Relaxed structures from a DFT study of the reaction N-SiH3* + H → N-SiH2* + H2 (hydrogen abstraction by a radical; following N-H* + SiH3(NiPr2) → N-SiH3* + HNiPr2; the grafted Si is bonded to one NH of the surface) on β-Si3N4(0001) with 6.0 NH2 and 6.0 NH per nm²

They can include metastable forms and reference structures, such as a clean host or a free molecule. Learned potentials proposed many of the starting structures, and made any amorphous part.

A slab (H47N69Si46), relaxed in r2SCAN+rVV10 with the first 60 atoms held:
162
Lattice="13.1581 0 0 -6.5791 11.3953 0 0 0 25" pbc="T T F"
H 10.907 0.976 6
H 6.859 1.361 6
H 1.971 1.461 6
H 4.328 4.775 6
H 0.28 5.159 6
H 8.55 5.26 6
H -2.251 8.573 6
H 6.859 8.958 6
H 1.971 9.058 6
H 4.546 1.866 6.36
H -0.657 2.727 6.36
H 9.269 3.005 6.359
H -2.033 5.664 6.36
H 5.922 6.525 6.36
H 2.689 6.803 6.359
H 4.546 9.463 6.36
H -0.657 10.323 6.36
H -3.89 10.602 6.359
N 8.772 0 7.197
Si 10.487 0.212 7.197
Si 7.731 1.379 7.197
Si 1.52 2.207 7.197
N -0.203 2.392 7.197
N 4.609 2.426 7.197
N 8.752 2.779 7.197
N 2.193 3.798 7.197
Si 3.908 4.011 7.197
Si 1.152 5.177 7.197
Si 8.099 6.006 7.197
N -1.97 6.225 7.197
N 6.376 6.191 7.197
N 2.173 6.577 7.197
N -4.386 7.597 7.197
Si -2.672 7.809 7.197
Si 7.731 8.975 7.197
Si 1.52 9.804 7.197
N -0.203 9.989 7.197
N 4.609 10.023 7.197
N -4.406 10.375 7.197
N 4.386 0 8.649
N 10.985 1.02 8.649
N 1.97 1.372 8.649
N 6.783 1.406 8.649
Si 5.059 1.591 8.649
Si -1.152 2.42 8.649
Si 9.251 3.586 8.649
N -2.193 3.799 8.649
N 4.406 4.818 8.649
N 0.203 5.205 8.649
N 8.549 5.171 8.649
Si -1.52 5.389 8.649
Si 5.427 6.218 8.649
Si 2.672 7.384 8.649
N 4.386 7.597 8.649
N -2.173 8.617 8.649
N 1.97 8.969 8.649
N 6.782 9.003 8.649
Si 5.059 9.188 8.649
Si -1.152 10.017 8.649
Si -3.908 11.183 8.649
Si 10.492 0.201 10.102
Si 7.738 1.39 10.103
Si 1.506 2.208 10.102
N -0.219 2.392 10.094
N 4.619 2.414 10.095
N 8.76 2.792 10.094
N 2.193 3.799 10.132
Si 3.915 3.998 10.102
Si 1.159 5.189 10.102
Si 8.086 6.006 10.102
N -1.962 6.212 10.094
N 6.361 6.191 10.094
N 2.182 6.591 10.095
N -4.386 7.597 10.13
Si -2.665 7.797 10.102
Si 7.739 8.987 10.102
Si 1.505 9.804 10.102
N -0.219 9.988 10.094
N 4.617 10.01 10.095
N -4.399 10.389 10.094
N 2.193 11.394 10.135
N 4.384 0.002 11.646
N 10.989 1.003 11.556
N 1.952 1.377 11.556
N 6.797 1.418 11.558
Si 5.078 1.587 11.557
Si -1.164 2.409 11.556
Si 9.246 3.601 11.557
N -2.193 3.799 11.648
N 4.411 4.802 11.556
N 0.216 5.222 11.557
N 8.531 5.175 11.556
Si -1.505 5.386 11.556
Si 5.418 6.206 11.556
Si 2.67 7.399 11.555
N -2.169 8.6 11.556
N 1.949 8.97 11.558
N 6.796 9.016 11.556
Si 5.077 9.185 11.554
Si -1.167 10.007 11.553
Si -3.913 11.199 11.555
N 4.388 7.598 11.651
N -0.155 2.425 12.934
N 4.565 2.453 12.938
N 8.753 2.723 12.937
N 6.423 6.219 12.938
N -2.018 6.252 12.937
N 2.189 6.514 12.941
N -0.16 10.026 12.931
N 4.563 10.055 12.934
N -4.406 10.323 12.938
Si 10.478 0.235 13.024
Si 7.72 1.364 13.028
Si 1.539 2.208 13.019
Si 3.9 4.022 13.018
Si 1.144 5.157 13.019
Si 8.118 6.007 13.021
Si -2.681 7.826 13.021
Si 7.723 8.961 13.02
Si 1.53 9.811 13.017
N 2.195 3.798 13.182
N -4.386 7.598 13.185
N 2.194 11.393 13.2
H 4.157 1.82 13.625
H 9.506 2.683 13.623
H -0.496 3.1 13.618
H -2.431 5.62 13.621
H 2.973 6.417 13.588
H 6.082 6.895 13.62
H 4.212 9.417 13.642
H -3.65 10.28 13.621
H -0.505 10.695 13.619
H 1.822 7.937 14.339
N 10.922 1.147 14.42
N 6.721 1.293 14.43
N 2.098 1.377 14.427
N 4.335 4.934 14.422
N 0.145 5.096 14.426
N 8.678 5.176 14.427
N -2.238 8.728 14.426
N 1.987 8.937 14.433
N 6.722 8.894 14.43
H 11.902 1.357 14.542
H 1.787 0.426 14.562
H 6.062 2.039 14.59
H 8.368 4.225 14.567
H 5.316 5.136 14.559
H -0.521 5.844 14.557
H -1.258 8.927 14.567
H 6.089 9.664 14.593
H 10.505 0.822 15.281
H 7.184 1.001 15.278
H 2.036 1.912 15.282
H 3.9 4.619 15.278
H 0.641 4.892 15.282
H 8.632 5.711 15.282
H -2.678 8.417 15.281
H 7.216 8.647 15.276
Si 2.319 9.53 15.999
H 3.704 10.072 16.137
H 1.41 10.633 16.422
H 2.179 8.417 16.974

A slab (H46N69Si46, net moment 1 μB), relaxed in r2SCAN+rVV10 with the first 60 atoms held:
161
Lattice="13.1581 0 0 -6.5791 11.3953 0 0 0 25" pbc="T T F"
H 10.907 0.976 6
H 6.859 1.361 6
H 1.971 1.461 6
H 4.328 4.775 6
H 0.28 5.159 6
H 8.55 5.26 6
H -2.251 8.573 6
H 6.859 8.958 6
H 1.971 9.058 6
H 4.546 1.866 6.36
H -0.657 2.727 6.36
H 9.269 3.005 6.359
H -2.033 5.664 6.36
H 5.922 6.525 6.36
H 2.689 6.803 6.359
H 4.546 9.463 6.36
H -0.657 10.323 6.36
H -3.89 10.602 6.359
N 8.772 0 7.197
Si 10.487 0.212 7.197
Si 7.731 1.379 7.197
Si 1.52 2.207 7.197
N -0.203 2.392 7.197
N 4.609 2.426 7.197
N 8.752 2.779 7.197
N 2.193 3.798 7.197
Si 3.908 4.011 7.197
Si 1.152 5.177 7.197
Si 8.099 6.006 7.197
N -1.97 6.225 7.197
N 6.376 6.191 7.197
N 2.173 6.577 7.197
N -4.386 7.597 7.197
Si -2.672 7.809 7.197
Si 7.731 8.975 7.197
Si 1.52 9.804 7.197
N -0.203 9.989 7.197
N 4.609 10.023 7.197
N -4.406 10.375 7.197
N 4.386 0 8.649
N 10.985 1.02 8.649
N 1.97 1.372 8.649
N 6.783 1.406 8.649
Si 5.059 1.591 8.649
Si -1.152 2.42 8.649
Si 9.251 3.586 8.649
N -2.193 3.799 8.649
N 4.406 4.818 8.649
N 0.203 5.205 8.649
N 8.549 5.171 8.649
Si -1.52 5.389 8.649
Si 5.427 6.218 8.649
Si 2.672 7.384 8.649
N 4.386 7.597 8.649
N -2.173 8.617 8.649
N 1.97 8.969 8.649
N 6.782 9.003 8.649
Si 5.059 9.188 8.649
Si -1.152 10.017 8.649
Si -3.908 11.183 8.649
Si 10.49 0.202 10.102
Si 7.741 1.392 10.103
Si 1.511 2.206 10.098
N -0.212 2.401 10.09
N 4.62 2.416 10.098
N 8.764 2.792 10.094
N 2.192 3.802 10.12
Si 3.913 3.997 10.097
Si 1.156 5.183 10.096
Si 8.088 6.012 10.101
N -1.957 6.216 10.094
N 6.357 6.195 10.095
N 2.178 6.593 10.124
N -4.382 7.599 10.12
Si -2.662 7.804 10.106
Si 7.74 8.984 10.101
Si 1.499 9.808 10.094
N -0.219 9.987 10.094
N 4.608 10.004 10.095
N -4.395 10.384 10.09
N 2.191 11.391 10.124
N 10.984 1.018 11.54
N 1.978 1.374 11.536
Si -1.161 2.411 11.545
N 8.537 5.184 11.549
N 6.79 8.999 11.547
N 6.804 1.429 11.555
Si 5.088 1.582 11.558
Si 9.246 3.612 11.554
N -2.19 3.803 11.647
N 4.386 4.819 11.55
N 0.208 5.221 11.551
Si -1.524 5.395 11.562
Si 5.421 6.209 11.559
Si 2.664 7.43 11.564
N -2.156 8.6 11.559
N 1.937 8.977 11.563
Si 5.08 9.194 11.56
Si -1.153 10.005 11.567
Si -3.904 11.19 11.552
N -2.185 11.393 11.649
N 4.372 7.596 11.682
N -0.131 2.388 12.902
N 4.611 2.455 12.949
N 8.737 2.77 12.943
N 6.418 6.206 12.94
N -0.129 10.037 12.939
N 4.586 10.088 12.922
N -4.429 10.332 12.925
Si 10.504 0.265 13.027
Si 7.72 1.406 13.033
Si 1.557 2.161 13.016
Si 3.925 4.003 13.006
Si 1.085 5.014 13.005
Si 8.117 6.005 13.024
N -2.015 6.258 12.954
Si -2.691 7.84 13.031
Si 7.715 8.961 13.022
Si 1.573 9.893 13.002
N 8.796 0.063 13.145
N 2.221 3.764 13.121
N 2.131 6.533 13.083
N 8.765 7.597 13.149
H 3.036 6.198 13.515
H -2.492 5.633 13.609
H 6.089 6.889 13.623
H -3.698 10.309 13.636
H -0.483 10.7 13.63
H 4.236 1.828 13.661
H -0.583 2.793 13.713
H 9.457 2.784 13.662
H 4.324 9.469 13.682
N 10.938 1.135 14.447
N 6.753 1.282 14.449
N 2.119 1.387 14.435
N 4.242 5.007 14.374
N 8.7 5.208 14.435
H 0.034 7.503 14.435
N -2.312 8.782 14.416
N 6.722 8.869 14.429
N 2.145 8.988 14.351
N 0.201 5.005 14.454
H 5.199 5.268 14.568
H -0.683 5.462 14.596
Si 1.489 7.436 14.552
H -1.353 9.017 14.622
H 1.794 0.459 14.662
H 6.128 2.035 14.694
H 8.349 4.288 14.66
H 6.161 9.67 14.684
H 11.9 1.126 14.759
H 10.33 0.977 15.243
H 0.481 4.402 15.214
H 3.774 4.724 15.229
H 2.491 9.502 15.153
H 7.246 0.953 15.27
H 2.177 1.96 15.269
H 8.722 5.786 15.265
H -2.814 8.543 15.261
H 7.192 8.511 15.251
H 2.024 6.783 15.759

A slab (H46N69Si46, net moment 1 μB), relaxed in r2SCAN+rVV10 with the first 60 atoms held:
161
Lattice="13.1581 0 0 -6.5791 11.3953 0 0 0 25" pbc="T T F"
H 10.907 0.976 6
H 6.859 1.361 6
H 1.971 1.461 6
H 4.328 4.775 6
H 0.28 5.159 6
H 8.55 5.26 6
H -2.251 8.573 6
H 6.859 8.958 6
H 1.971 9.058 6
H 4.546 1.866 6.36
H -0.657 2.727 6.36
H 9.269 3.005 6.359
H -2.033 5.664 6.36
H 5.922 6.525 6.36
H 2.689 6.803 6.359
H 4.546 9.463 6.36
H -0.657 10.323 6.36
H -3.89 10.602 6.359
N 8.772 0 7.197
Si 10.487 0.212 7.197
Si 7.731 1.379 7.197
Si 1.52 2.207 7.197
N -0.203 2.392 7.197
N 4.609 2.426 7.197
N 8.752 2.779 7.197
N 2.193 3.798 7.197
Si 3.908 4.011 7.197
Si 1.152 5.177 7.197
Si 8.099 6.006 7.197
N -1.97 6.225 7.197
N 6.376 6.191 7.197
N 2.173 6.577 7.197
N -4.386 7.597 7.197
Si -2.672 7.809 7.197
Si 7.731 8.975 7.197
Si 1.52 9.804 7.197
N -0.203 9.989 7.197
N 4.609 10.023 7.197
N -4.406 10.375 7.197
N 4.386 0 8.649
N 10.985 1.02 8.649
N 1.97 1.372 8.649
N 6.783 1.406 8.649
Si 5.059 1.591 8.649
Si -1.152 2.42 8.649
Si 9.251 3.586 8.649
N -2.193 3.799 8.649
N 4.406 4.818 8.649
N 0.203 5.205 8.649
N 8.549 5.171 8.649
Si -1.52 5.389 8.649
Si 5.427 6.218 8.649
Si 2.672 7.384 8.649
N 4.386 7.597 8.649
N -2.173 8.617 8.649
N 1.97 8.969 8.649
N 6.782 9.003 8.649
Si 5.059 9.188 8.649
Si -1.152 10.017 8.649
Si -3.908 11.183 8.649
N 8.772 -0.001 10.132
Si 10.493 0.201 10.102
Si 7.738 1.391 10.103
Si 1.506 2.208 10.102
N -0.219 2.392 10.094
N 4.619 2.414 10.095
N 8.76 2.792 10.095
N 2.193 3.799 10.131
Si 3.915 3.998 10.102
Si 1.159 5.188 10.102
Si 8.086 6.006 10.102
N -1.962 6.212 10.094
N 6.36 6.191 10.094
N 2.181 6.59 10.095
N -4.386 7.597 10.13
Si -2.665 7.797 10.102
Si 7.739 8.987 10.102
Si 1.505 9.805 10.1
N -0.219 9.988 10.094
N 4.617 10.01 10.096
N -4.399 10.389 10.095
N 4.385 0.002 11.647
N 10.989 1.003 11.556
N 1.953 1.378 11.556
N 6.797 1.418 11.559
Si 5.078 1.587 11.557
Si -1.163 2.409 11.556
Si 9.245 3.601 11.558
N -2.194 3.799 11.65
N 4.411 4.802 11.556
N 0.216 5.221 11.557
N 8.531 5.175 11.557
Si -1.505 5.386 11.557
Si 5.418 6.206 11.556
Si 2.671 7.399 11.554
N -2.169 8.6 11.556
N 1.952 8.971 11.555
N 6.796 9.016 11.556
Si 5.077 9.185 11.555
Si -1.167 10.007 11.553
Si -3.913 11.2 11.556
N 4.388 7.598 11.652
N -0.153 2.425 12.934
N 4.569 2.454 12.939
N 8.75 2.725 12.939
N 6.424 6.218 12.938
N -2.017 6.253 12.938
N 2.184 6.517 12.94
N -0.159 10.023 12.93
N 4.563 10.056 12.936
N -4.407 10.324 12.938
Si 10.479 0.236 13.025
Si 7.72 1.365 13.029
Si 1.54 2.209 13.02
Si 3.901 4.023 13.019
Si 1.144 5.156 13.019
Si 8.118 6.007 13.021
Si -2.681 7.827 13.021
Si 7.724 8.961 13.021
Si 1.532 9.817 13.007
N 8.774 -0.001 13.195
N 2.196 3.799 13.182
N -4.386 7.598 13.185
H 4.163 1.821 13.628
H 9.504 2.685 13.625
H -0.495 3.098 13.619
H -2.432 5.62 13.621
H 2.964 6.43 13.595
H 6.08 6.891 13.622
H -3.652 10.283 13.622
H -0.503 10.692 13.619
H 4.229 9.42 13.654
H 1.744 7.939 14.331
N 10.92 1.151 14.417
N 6.727 1.282 14.434
N 2.099 1.379 14.428
N 4.335 4.934 14.423
N 0.146 5.097 14.426
N 8.68 5.177 14.428
N -2.241 8.73 14.426
N 1.981 8.927 14.426
N 6.724 8.895 14.432
H 11.899 1.363 14.544
H 1.786 0.43 14.567
H 6.068 2.024 14.614
H 8.368 4.227 14.571
H 5.314 5.136 14.566
H -0.526 5.84 14.556
H -1.263 8.936 14.573
H 6.099 9.67 14.603
H 10.494 0.836 15.277
H 7.182 0.958 15.275
H 2.044 1.917 15.282
H 3.89 4.63 15.278
H 0.639 4.89 15.284
H 8.637 5.714 15.282
H -2.686 8.426 15.281
H 7.217 8.636 15.275
Si 2.197 9.507 16.021
H 3.448 10.317 16.154
H 2.303 8.333 16.936

A slab (H46N69Si46, net moment 1 μB), relaxed in r2SCAN+rVV10 with the first 60 atoms held:
161
Lattice="13.1581 0 0 -6.5791 11.3953 0 0 0 25" pbc="T T F"
H 10.907 0.976 6
H 6.859 1.361 6
H 1.971 1.461 6
H 4.328 4.775 6
H 0.28 5.159 6
H 8.55 5.26 6
H -2.251 8.573 6
H 6.859 8.958 6
H 1.971 9.058 6
H 4.546 1.866 6.36
H -0.657 2.727 6.36
H 9.268 3.005 6.359
H -2.033 5.664 6.36
H 5.922 6.525 6.36
H 2.69 6.803 6.359
H 4.546 9.463 6.36
H -0.657 10.323 6.36
H -3.89 10.602 6.359
N 8.772 0 7.197
Si 10.487 0.212 7.197
Si 7.731 1.378 7.197
Si 1.52 2.207 7.197
N -0.203 2.392 7.197
N 4.609 2.426 7.197
N 8.752 2.779 7.197
N 2.193 3.798 7.197
Si 3.908 4.011 7.197
Si 1.152 5.177 7.197
Si 8.099 6.006 7.197
N -1.97 6.225 7.197
N 6.376 6.19 7.197
N 2.173 6.577 7.197
N -4.386 7.597 7.197
Si -2.672 7.809 7.197
Si 7.731 8.975 7.197
Si 1.52 9.804 7.197
N -0.203 9.989 7.197
N 4.609 10.023 7.197
N -4.406 10.375 7.197
N 4.386 0 8.649
N 10.985 1.02 8.649
N 1.97 1.372 8.649
N 6.782 1.406 8.649
Si 5.059 1.591 8.649
Si -1.152 2.42 8.649
Si 9.251 3.586 8.649
N -2.193 3.798 8.649
N 4.406 4.818 8.649
N 0.203 5.205 8.649
N 8.549 5.171 8.649
Si -1.52 5.39 8.649
Si 5.427 6.218 8.649
Si 2.672 7.384 8.649
N 4.386 7.597 8.649
N -2.173 8.617 8.649
N 1.97 8.969 8.649
N 6.782 9.003 8.649
Si 5.059 9.188 8.649
Si -1.152 10.017 8.649
Si -3.908 11.183 8.649
Si 10.492 0.202 10.102
Si 7.738 1.391 10.103
Si 1.505 2.208 10.102
N -0.22 2.392 10.095
N 4.618 2.414 10.095
N 8.76 2.792 10.095
N 2.193 3.799 10.131
Si 3.914 3.998 10.102
Si 1.159 5.189 10.102
Si 8.086 6.006 10.102
N -1.961 6.212 10.095
N 6.36 6.19 10.094
N 2.182 6.591 10.096
N -4.386 7.596 10.129
Si -2.665 7.797 10.102
Si 7.739 8.986 10.101
Si 1.505 9.804 10.102
N -0.22 9.988 10.094
N 4.616 10.01 10.095
N -4.4 10.39 10.095
N 2.192 11.394 10.133
N 4.383 0.002 11.645
N 10.986 1.004 11.556
N 1.951 1.378 11.556
N 6.796 1.419 11.558
Si 5.077 1.587 11.557
Si -1.164 2.409 11.557
Si 9.246 3.601 11.558
N -2.193 3.799 11.649
N 4.41 4.801 11.556
N 0.217 5.224 11.558
N 8.532 5.175 11.556
Si -1.505 5.387 11.558
Si 5.419 6.205 11.556
Si 2.67 7.4 11.556
N -2.171 8.601 11.556
N 1.948 8.97 11.56
N 6.797 9.013 11.555
Si 5.079 9.184 11.553
Si -1.169 10.008 11.552
Si -3.915 11.2 11.556
N 4.388 7.597 11.651
N -0.157 2.421 12.937
N 4.566 2.452 12.939
N 8.751 2.725 12.938
N 6.423 6.217 12.938
N -2.017 6.254 12.937
N 2.191 6.517 12.946
N -0.163 10.027 12.93
N 4.57 10.059 12.929
N -4.409 10.325 12.938
Si 10.478 0.234 13.024
Si 7.72 1.365 13.027
Si 1.537 2.209 13.021
Si 3.899 4.021 13.018
Si 1.144 5.158 13.021
Si 8.119 6.007 13.021
Si -2.681 7.827 13.022
Si 7.723 8.961 13.021
Si 1.526 9.818 13.014
N 8.773 -0.001 13.188
N 2.195 3.798 13.182
N -4.387 7.598 13.184
H 4.16 1.819 13.627
H 9.501 2.688 13.627
H -0.502 3.089 13.625
H -2.428 5.621 13.623
H 2.982 6.406 13.584
H 6.081 6.892 13.621
H -3.654 10.285 13.623
H -0.51 10.688 13.623
H 4.278 9.429 13.669
H 1.843 7.936 14.33
N 10.915 1.132 14.43
N 6.726 1.286 14.432
N 2.098 1.38 14.429
N 4.333 4.935 14.421
N 0.144 5.097 14.427
N 8.679 5.177 14.428
N -2.239 8.728 14.427
N 1.947 8.944 14.449
N 6.726 8.891 14.433
H 1.785 0.43 14.569
H 11.895 1.329 14.572
H 6.069 2.032 14.604
H 8.366 4.228 14.573
H 5.313 5.137 14.56
H -0.518 5.848 14.56
H -1.258 8.919 14.576
H 6.109 9.668 14.626
H 10.477 0.806 15.282
H 7.193 0.986 15.275
H 2.043 1.918 15.283
H 3.895 4.624 15.277
H 0.641 4.893 15.283
H 8.64 5.715 15.282
H -2.686 8.422 15.28
H 7.215 8.607 15.271
Si 2.492 9.509 15.966
H 1.832 10.795 16.351
H 2.189 8.48 17.004
